Rb2K2CdSb2 (R-3m)

This crystal was modelled from Rb2K2CdP2 (R-3m; itself a constructed crystal) by replacing P by Sb.

The geometry is from r2SCAN (VASP, 450 eV cutoff) under symmetry constraints. Single-point runs followed with the hybrid HSE06 (VASP).

Computing times, on virtual CPUs of a shared Intel Xeon server
Method | k-points | One run
r2SCAN (VASP) | 5×5×5 | 4 min on 1 CPU
HSE06 (VASP) | 3×3×3 | 2.2 min on 6 CPUs
One run is the wall time to compute the 7-atom cell from scratch, at fixed geometry with those k-points, plus any analysis of its bands, orbitals and charges, which differs between methods.

Spin-orbit coupling is left out of the properties listed below, though the crystal holds Sb. For the thermal conductivity, force constants were fitted to randomly displaced supercells, with k-meshes of their own, for the phonons' Boltzmann equation with three-phonon, four-phonon and isotope scattering. The crystal is perfect, ordered and at its 0 K volume, and conduction and scattering by electrons are left out. With r2SCAN or PBEsol, half of about 90 measured crystals came within a fifth and nine in ten within a factor of 2, not counting the softest and most anharmonic, for which no value is given. Heat that tunnels between modes is added, by Wigner's formula. Where no program gave Born charges under r2SCAN, PBEsol's were used, which in eleven tests changed a value by up to 4%. A random alloy can conduct several times less than an ordered one, and tens of times less if its masses differ widely. A learned potential lacks long-range dipole forces, and is typically 10 to 25% from DFT.

Trigonal, R-3m (No. 166, hexagonal axes), with a = 6.227 Å, c = 29.602 Å
Sb 6c (0, 0, 0.0900)
K 6c (0, 0, 0.2084)
Rb 6c (0, 0, 0.3862)
Cd 3a (0, 0, 0)

Band gap (eV): r2SCAN gives 1.08, HSE06 gives 1.28
Formation energy (eV/atom): r2SCAN gives −0.552
Volume per atom (Å³): r2SCAN gives 47.33
Mean lattice thermal conductivity at 300 K (W/(m K)): r2SCAN gives 0.696

In r2SCAN the gap is indirect; the valence edge is mainly Sb p. The machine-learned potential PET-OMat-S disagrees on the mean lattice thermal conductivity at 300 K, giving 0.417 W/(m K). PBEsol in the program VASP disagrees on the formation energy, giving −0.392 eV/atom. The hybrid M06 in the program VASP has no result, as it failed a test of convergence.

At 0 K, r2SCAN finds no imaginary vibration at the zone centre.